Relaxed point defects in HgS (F-43m)

Each is one defect in a periodic cell, named by the atoms that it adds and removes. Nearby atoms may have rearranged, and its site needn't be the most stable one. Unless it was free, the lattice is the bulk crystal's, which may come from another functional.

One interstitial S atom (Hg27S28), relaxed in HSE06:
55
Lattice="-8.8424 0 8.8424 0 8.8424 8.8424 -8.8424 8.8424 0" pbc="T T T"
Hg -8.856 8.961 0.179
Hg -8.698 5.944 2.926
Hg -5.906 2.988 2.993
Hg -2.953 5.955 3.011
Hg -11.853 9.021 3.221
S -4.424 4.423 4.486
S -7.298 7.4 4.453
S -10.201 10.393 4.458
Hg -5.891 5.939 5.948
Hg -8.933 8.743 5.922
Hg -5.901 11.735 5.895
Hg -11.731 11.847 5.898
Hg -2.946 8.765 6.036
Hg -8.846 3.065 6.068
Hg -8.85 14.553 6.153
S -10.501 7.258 7.204
S -13.224 10.193 7.238
S -7.395 10.246 7.334
S -7.365 4.514 7.499
S -4.406 7.298 7.528
S -10.381 13.18 7.571
Hg -5.863 2.855 8.588
Hg -14.718 5.923 8.822
Hg -9.064 6.041 8.828
Hg -11.855 8.785 8.792
Hg -5.737 9.075 8.791
Hg -11.725 3.069 8.856
Hg -8.826 11.671 8.897
Hg -11.675 14.891 9.069
S -12.749 12.742 9.997
S -7.612 7.715 10.133
S -10.198 10.019 10.296
S -16.111 10.39 10.347
S -7.362 13.214 10.308
S -10.278 4.449 10.399
S -13.276 7.343 10.364
S -4.353 10.394 10.377
S -10.286 16.314 10.522
Hg -6.251 6.15 11.198
S -13.919 13.03 11.689
Hg -14.653 8.969 11.838
Hg -17.507 11.943 11.839
Hg -11.255 11.484 11.964
Hg -8.86 8.799 12.154
S -13.449 16.267 13.119
S -10.243 13.29 13.297
S -13.122 10.267 13.361
S -7.381 10.387 13.375
S -10.301 7.237 13.454
S -16.216 13.306 13.456
Hg -12.103 14.658 14.415
Hg -14.851 17.575 14.756
S -13.271 13.24 16.21
S -10.302 10.311 16.282
S -16.291 16.221 16.332

One interstitial S atom (Hg27S28, charge -2), relaxed in HSE06:
55
Lattice="-8.8424 0 8.8424 0 8.8424 8.8424 -8.8424 8.8424 0" pbc="T T T"
Hg -5.924 5.933 0.02
Hg -2.929 0.044 2.928
Hg -5.898 2.956 2.944
Hg -0.019 2.95 2.936
Hg -8.811 5.926 2.92
Hg -5.909 8.841 2.932
S -4.42 4.41 4.423
S -7.371 7.358 4.433
S -10.311 10.299 4.436
Hg -5.915 0.067 5.91
Hg -8.844 2.956 5.911
Hg -2.95 2.957 5.897
Hg -5.908 5.92 5.908
Hg -0.027 5.928 5.924
Hg -8.859 8.842 5.891
Hg -5.913 11.814 5.908
S -10.352 7.302 7.335
S -7.377 4.417 7.376
S -4.427 7.359 7.374
S -13.253 10.306 7.384
S -7.364 10.284 7.37
S -10.309 13.231 7.376
Hg -8.84 0.019 8.842
Hg -5.917 2.959 8.833
Hg -8.838 5.932 8.848
Hg -2.921 5.929 8.812
Hg -11.794 8.845 8.829
Hg -8.846 11.805 8.846
Hg -11.774 2.952 8.856
Hg -5.892 8.842 8.858
S -13.218 13.24 10.071
S -10.306 4.416 10.312
S -13.253 7.356 10.312
S -16.216 10.297 10.316
S -10.317 10.285 10.327
S -4.428 10.299 10.314
S -7.368 13.232 10.311
S -10.299 16.21 10.306
S -7.316 7.296 10.37
Hg -11.779 5.92 11.775
Hg -8.826 8.839 11.791
Hg -11.786 11.819 11.776
Hg -14.684 14.72 11.853
S -10.071 13.247 13.222
S -10.308 7.355 13.257
S -13.264 10.068 13.263
S -7.38 10.307 13.255
S -16.462 13.237 13.312
S -13.267 13.239 13.273
S -13.258 16.464 13.278
Hg -11.773 8.843 14.746
Hg -11.843 14.726 14.695
S -10.31 10.295 16.221
S -16.219 16.214 16.221
S -13.305 13.241 16.467

One interstitial S atom (Hg27S28, charge -1, atomic moments summing to 0.7 μB), relaxed in HSE06:
55
Lattice="-8.8424 0 8.8424 0 8.8424 8.8424 -8.8424 8.8424 0" pbc="T T T"
Hg -2.911 0.102 2.912
Hg -5.892 2.952 2.949
Hg -5.91 8.802 2.934
S -4.421 4.405 4.423
S -7.38 7.33 4.431
S -10.293 10.32 4.441
Hg -5.931 0.12 5.928
Hg -8.872 2.977 5.903
Hg -2.956 2.955 5.892
Hg -5.904 5.906 5.904
Hg -8.862 8.833 5.875
Hg -2.932 8.804 5.906
Hg -5.934 11.744 5.927
Hg -8.865 14.768 5.952
S -7.37 4.393 7.375
S -10.334 7.301 7.353
S -4.425 7.33 7.385
S -7.381 10.249 7.388
S -13.248 10.325 7.401
S -10.312 13.225 7.375
Hg -8.84 0.05 8.843
Hg -11.785 2.972 8.822
Hg -8.838 5.89 8.848
Hg -2.893 5.927 8.82
Hg -11.811 8.832 8.823
Hg -8.845 11.809 8.846
Hg -5.905 2.974 8.866
Hg -5.874 8.832 8.862
Hg -5.951 14.771 8.859
S -13.179 13.233 10.145
S -10.312 4.393 10.316
S -13.256 7.33 10.305
S -10.3 10.248 10.308
S -16.204 10.296 10.33
S -4.432 10.32 10.295
S -7.367 13.227 10.314
S -10.299 16.232 10.306
S -7.336 7.298 10.35
Hg -8.819 14.765 11.737
Hg -8.831 2.97 11.789
Hg -11.784 5.906 11.781
Hg -8.823 8.83 11.811
Hg -11.762 11.745 11.755
Hg -14.686 14.816 11.847
S -10.147 13.238 13.184
S -10.301 7.328 13.26
S -13.264 10.087 13.266
S -7.397 10.327 13.252
S -13.265 13.247 13.267
S -13.261 16.513 13.272
S -16.387 13.23 13.35
Hg -11.842 14.831 14.692
S -10.322 10.294 16.207
S -16.221 16.237 16.224
S -13.343 13.235 16.385

One Hg vacancy (Hg26S27, charge -2), relaxed in r2SCAN+rVV10:
53
Lattice="-8.8424 0 8.8424 0 8.8424 8.8424 -8.8424 8.8424 0" pbc="T T T"
Hg -5.901 2.981 2.942
S -4.42 4.429 4.422
S -7.371 7.361 4.386
S -10.333 10.322 4.39
Hg -8.853 8.878 5.841
Hg -2.947 2.976 5.895
Hg -5.902 5.967 5.89
S -7.357 4.407 7.351
S -10.321 7.361 7.364
S -4.39 7.357 7.37
S -13.292 10.322 7.351
S -7.374 10.295 7.375
S -10.324 13.278 7.359
Hg -8.844 5.9 8.84
Hg -11.843 8.878 8.833
Hg -5.848 8.877 8.847
Hg -8.845 11.861 8.839
Hg -14.894 11.704 8.937
Hg -11.74 14.827 8.945
S -16.44 10.091 10.083
S -10.187 16.317 10.185
S -10.332 4.406 10.327
S -13.298 7.362 10.315
S -7.361 7.359 10.325
S -10.309 10.295 10.312
S -4.392 10.323 10.335
S -13.285 13.203 10.281
S -7.362 13.278 10.327
Hg -17.588 11.702 11.631
Hg -14.859 9.016 11.67
Hg -8.958 14.823 11.738
Hg -11.705 17.613 11.693
Hg -11.793 5.967 11.781
Hg -8.838 8.878 11.84
Hg -11.802 11.811 11.806
Hg -14.728 14.729 11.797
S -16.245 13.203 13.24
S -10.314 7.356 13.297
S -13.258 10.229 13.27
S -7.349 10.322 13.295
S -10.273 13.2 13.3
S -13.261 16.206 13.264
Hg -14.721 11.811 14.725
Hg -11.804 14.731 14.727
Hg -17.578 14.828 14.787
Hg -14.83 17.611 14.821
Hg -11.665 9.013 14.861
Hg -8.954 11.682 14.899
S -13.231 13.202 16.257
S -16.338 16.318 16.341
S -10.068 10.063 16.462
Hg -11.63 11.684 17.571
Hg -14.794 14.823 17.578

One Hg vacancy (Hg26S27, charge -1, atomic moments summing to 0.6 μB), loosely relaxed in r2SCAN+rVV10:
53
Lattice="-8.8424 0 8.8424 0 8.8424 8.8424 -8.8424 8.8424 0" pbc="T T T"
Hg -5.835 2.956 3.013
S -10.364 10.347 4.32
S -4.423 4.552 4.419
S -7.466 7.404 4.364
Hg -3.019 2.958 5.817
Hg -8.921 8.971 5.847
Hg -5.892 6.118 5.872
Hg -2.94 8.834 5.899
Hg -8.915 2.834 6.185
S -7.361 4.555 7.338
S -10.355 7.406 7.334
S -13.36 10.345 7.315
S -10.362 13.22 7.327
S -7.382 10.301 7.374
S -4.374 7.407 7.459
Hg -11.502 2.846 8.795
Hg -8.84 6.042 8.844
Hg -11.84 8.975 8.77
Hg -8.844 11.894 8.84
Hg -6.111 2.917 8.862
Hg -5.856 8.997 8.913
Hg -11.754 14.713 8.955
S -16.846 10.165 9.67
S -13.324 7.406 10.22
S -10.199 16.172 10.229
S -10.333 4.556 10.336
S -10.309 10.302 10.304
S -13.339 13.139 10.289
S -7.327 7.414 10.354
S -4.315 10.344 10.372
S -7.324 13.218 10.357
Hg -8.796 2.908 11.57
Hg -14.911 8.9 11.62
Hg -11.688 17.517 11.681
Hg -11.816 6.118 11.789
Hg -8.768 8.992 11.828
Hg -11.8 11.792 11.804
Hg -14.734 14.724 11.797
Hg -8.971 14.67 11.781
S -13.303 10.237 13.223
S -16.24 13.145 13.195
S -10.224 7.404 13.309
S -13.252 16.164 13.274
S -7.317 10.343 13.373
S -10.271 13.095 13.374
Hg -14.724 11.792 14.726
Hg -11.79 14.699 14.734
Hg -17.582 14.718 14.785
Hg -14.848 17.516 14.836
S -13.147 13.09 16.254
S -16.291 16.172 16.333
S -9.58 10.097 16.958
Hg -14.736 14.665 17.548

One Hg vacancy (Hg26S27, charge +2), loosely relaxed in r2SCAN+rVV10:
53
Lattice="-8.8424 0 8.8424 0 8.8424 8.8424 -8.8424 8.8424 0" pbc="T T T"
Hg -3.129 3.12 0.565
Hg -6.106 8.742 2.803
Hg -5.957 3.083 3.017
Hg -0.269 3.135 3.357
S -4.337 4.47 4.4
S -7.417 7.233 4.397
S -10.439 10.225 4.446
Hg -8.748 3.585 5.505
Hg -3.323 8.443 5.509
Hg -5.7 0.557 5.709
Hg -8.794 8.845 5.778
Hg -2.778 3.196 5.92
Hg -5.838 5.914 5.92
Hg -11.83 5.892 5.963
Hg -5.896 11.672 5.957
S -10.332 7.361 7.311
S -7.396 4.423 7.362
S -7.452 10.267 7.392
S -13.013 10.394 7.37
S -4.407 7.316 7.453
S -10.286 13.452 7.503
Hg -5.96 2.805 8.639
Hg -8.73 6.171 8.769
Hg -5.83 8.972 8.786
Hg -8.847 11.863 8.837
Hg -11.856 8.696 8.894
Hg -5.723 14.482 8.886
Hg -11.972 14.634 9.218
S -16.311 9.858 9.809
S -10.339 10.277 10.237
S -10.564 16.428 10.189
S -10.084 4.405 10.285
S -13.502 13.05 10.349
S -7.431 13.333 10.343
S -13.205 7.233 10.379
S -7.286 7.41 10.356
S -4.504 10.265 10.51
Hg -8.982 15.093 11.479
Hg -8.847 8.909 11.692
Hg -11.825 11.659 11.73
Hg -5.979 5.839 11.812
Hg -11.546 5.935 11.799
Hg -11.972 17.372 11.974
S -10.518 13.388 13.03
S -13.418 10.201 13.14
S -7.519 10.435 13.283
S -10.137 7.38 13.362
S -16.198 13.235 13.425
S -13.501 16.128 13.468
Hg -17.522 14.873 15.005
S -13.112 13.011 16.241
S -15.703 16.33 16.2
S -17.117 17.333 17.355

One Hg vacancy (Hg26S27, charge +2), relaxed in HSE06:
53
Lattice="-8.8424 0 8.8424 0 8.8424 8.8424 -8.8424 8.8424 0" pbc="T T T"
Hg -3.151 3.138 0.554
Hg -6.01 8.684 2.836
Hg -5.954 3.093 2.988
Hg -0.305 3.179 3.381
S -4.352 4.462 4.404
S -7.425 7.275 4.398
S -10.439 10.247 4.456
Hg -8.724 3.559 5.523
Hg -3.28 8.464 5.538
Hg -5.772 0.433 5.746
Hg -8.83 8.861 5.816
Hg -2.826 3.141 5.943
Hg -5.843 5.926 5.88
Hg -5.882 11.68 5.965
Hg -8.736 14.844 6.112
S -10.326 7.339 7.31
S -7.38 4.435 7.358
S -4.424 7.332 7.43
S -7.438 10.274 7.388
S -13.086 10.366 7.355
S -10.302 13.407 7.483
Hg -5.936 2.862 8.675
Hg -8.729 6.134 8.764
Hg -11.809 8.757 8.842
Hg -5.844 8.958 8.794
Hg -8.872 11.825 8.835
Hg -5.745 14.539 8.867
Hg -11.941 14.681 9.132
S -16.171 9.826 9.813
S -10.53 16.379 10.239
S -10.127 4.415 10.305
S -13.176 7.249 10.325
S -10.336 10.281 10.267
S -13.46 13.101 10.341
S -7.425 13.318 10.313
S -7.308 7.4 10.352
S -4.505 10.271 10.482
Hg -8.948 15.023 11.516
Hg -8.816 8.928 11.717
Hg -11.845 11.674 11.738
Hg -11.608 5.943 11.8
Hg -5.98 5.853 11.821
Hg -11.951 17.419 11.932
S -10.502 13.357 13.067
S -13.39 10.214 13.17
S -10.16 7.382 13.335
S -7.485 10.44 13.274
S -16.201 13.243 13.426
S -13.458 16.138 13.429
Hg -11.841 14.716 14.786
S -13.137 13.043 16.242
S -15.808 16.308 16.208
S -17.114 17.352 17.442

One Hg vacancy (Hg26S27), relaxed in HSE06:
53
Lattice="-8.8424 0 8.8424 0 8.8424 8.8424 -8.8424 8.8424 0" pbc="T T T"
Hg -3.311 3.386 0.326
Hg -6.036 6.012 0.836
Hg -11.604 8.796 2.891
Hg -3.037 5.968 2.964
S -4.456 4.421 4.373
S -7.295 7.278 4.407
S -10.326 10.325 4.458
Hg -8.773 8.816 5.745
Hg -2.996 3.017 5.905
Hg -11.863 5.862 6.012
Hg -5.926 5.893 6.002
Hg -5.829 11.791 5.967
S -10.253 7.324 7.327
S -7.344 10.238 7.347
S -13.347 10.332 7.309
S -10.341 13.336 7.314
S -7.336 4.278 7.402
S -4.283 7.284 7.361
Hg -11.695 8.973 8.576
Hg -8.896 11.786 8.616
Hg -5.772 8.822 8.733
Hg -8.832 5.838 8.797
Hg -14.846 11.673 9.046
Hg -11.735 14.808 9.047
S -7.254 7.268 10.215
S -10.329 10.335 10.24
S -13.196 7.566 10.311
S -16.259 10.079 10.327
S -4.363 10.259 10.312
S -10.264 4.399 10.374
S -13.227 13.157 10.358
S -7.578 13.181 10.371
S -10.157 16.151 10.38
Hg -8.766 8.834 11.495
Hg -17.585 11.658 11.731
Hg -5.892 11.803 11.729
Hg -14.7 14.712 11.816
Hg -11.736 11.806 11.861
Hg -14.674 9.151 11.961
Hg -9.127 14.707 12.094
S -10.224 7.342 13.046
S -7.345 10.255 13.068
S -16.173 13.198 13.289
S -13.224 16.169 13.279
S -13.055 10.246 13.511
S -10.299 13.033 13.564
Hg -8.832 5.91 14.609
Hg -5.899 8.846 14.605
Hg -11.431 8.722 14.813
Hg -8.7 11.453 14.859
S -16.749 16.742 16.048
S -9.365 9.35 16.287
S -13.48 13.424 16.333

One Hg vacancy (Hg26S27, charge -2), relaxed in HSE06:
53
Lattice="-8.8424 0 8.8424 0 8.8424 8.8424 -8.8424 8.8424 0" pbc="T T T"
Hg -5.9 2.975 2.944
S -4.42 4.429 4.421
S -7.37 7.36 4.394
S -10.332 10.319 4.395
Hg -8.852 8.874 5.846
Hg -2.948 2.973 5.893
Hg -5.901 5.958 5.89
S -7.357 4.41 7.355
S -10.32 7.361 7.365
S -4.398 7.358 7.368
S -13.287 10.319 7.352
S -7.373 10.298 7.374
S -10.325 13.273 7.359
Hg -8.844 5.897 8.839
Hg -11.838 8.875 8.833
Hg -5.853 8.873 8.847
Hg -8.845 11.857 8.839
Hg -14.869 11.719 8.925
Hg -11.753 14.814 8.927
S -16.376 10.149 10.147
S -10.24 16.265 10.237
S -10.328 4.41 10.327
S -13.289 7.361 10.316
S -7.363 7.359 10.322
S -10.311 10.298 10.313
S -4.398 10.319 10.333
S -13.283 13.212 10.292
S -7.361 13.273 10.326
Hg -14.836 8.992 11.692
Hg -17.601 11.717 11.656
Hg -8.94 14.81 11.75
Hg -11.717 17.621 11.707
Hg -11.792 5.957 11.783
Hg -8.839 8.873 11.833
Hg -11.802 11.812 11.803
Hg -14.728 14.733 11.798
S -16.234 13.212 13.243
S -10.315 7.357 13.289
S -13.258 10.248 13.27
S -7.351 10.318 13.289
S -10.286 13.208 13.295
S -13.261 16.201 13.265
Hg -14.724 11.812 14.725
Hg -11.804 14.733 14.727
Hg -11.686 8.989 14.84
Hg -17.596 14.815 14.775
Hg -14.817 17.619 14.809
Hg -8.937 11.702 14.873
S -13.235 13.209 16.244
S -16.287 16.266 16.289
S -10.132 10.125 16.398
Hg -11.656 11.704 17.589
Hg -14.781 14.81 17.595

One Hg vacancy (Hg26S27, charge -1, atomic moments summing to 0.6 μB), relaxed in HSE06:
53
Lattice="-8.8424 0 8.8424 0 8.8424 8.8424 -8.8424 8.8424 0" pbc="T T T"
Hg -5.846 2.961 3.002
S -10.358 10.334 4.339
S -4.422 4.522 4.42
S -7.458 7.394 4.365
Hg -3.007 2.96 5.829
Hg -3.027 8.733 5.814
Hg -5.887 6.099 5.861
Hg -8.909 8.95 5.855
Hg -8.857 2.873 6.143
S -7.349 4.573 7.331
S -10.349 7.398 7.339
S -13.342 10.333 7.321
S -10.353 13.229 7.335
S -7.38 10.309 7.371
S -4.384 7.391 7.457
Hg -6.066 2.952 8.812
Hg -8.841 6.02 8.842
Hg -11.832 8.954 8.781
Hg -8.843 11.886 8.842
Hg -11.544 2.882 8.85
Hg -5.87 8.986 8.908
Hg -11.754 14.708 8.946
S -16.826 10.274 9.693
S -13.321 7.396 10.228
S -10.343 4.574 10.346
S -7.334 7.406 10.348
S -10.312 10.309 10.307
S -13.336 13.144 10.296
S -10.244 16.145 10.279
S -4.33 10.332 10.368
S -7.33 13.227 10.352
Hg -8.849 2.945 11.615
Hg -14.887 8.851 11.643
Hg -11.707 17.535 11.704
Hg -11.826 6.1 11.795
Hg -8.773 8.981 11.814
Hg -11.802 11.79 11.804
Hg -14.736 14.726 11.795
Hg -8.952 14.668 11.79
S -13.311 10.242 13.216
S -16.232 13.147 13.197
S -10.227 7.39 13.3
S -13.25 16.148 13.276
S -7.321 10.332 13.358
S -10.277 13.095 13.374
Hg -14.722 11.79 14.725
Hg -11.786 14.699 14.738
Hg -17.591 14.713 14.784
Hg -14.825 17.535 14.816
S -13.148 13.092 16.25
S -16.244 16.145 16.287
S -9.573 10.222 16.961
Hg -14.728 14.664 17.568
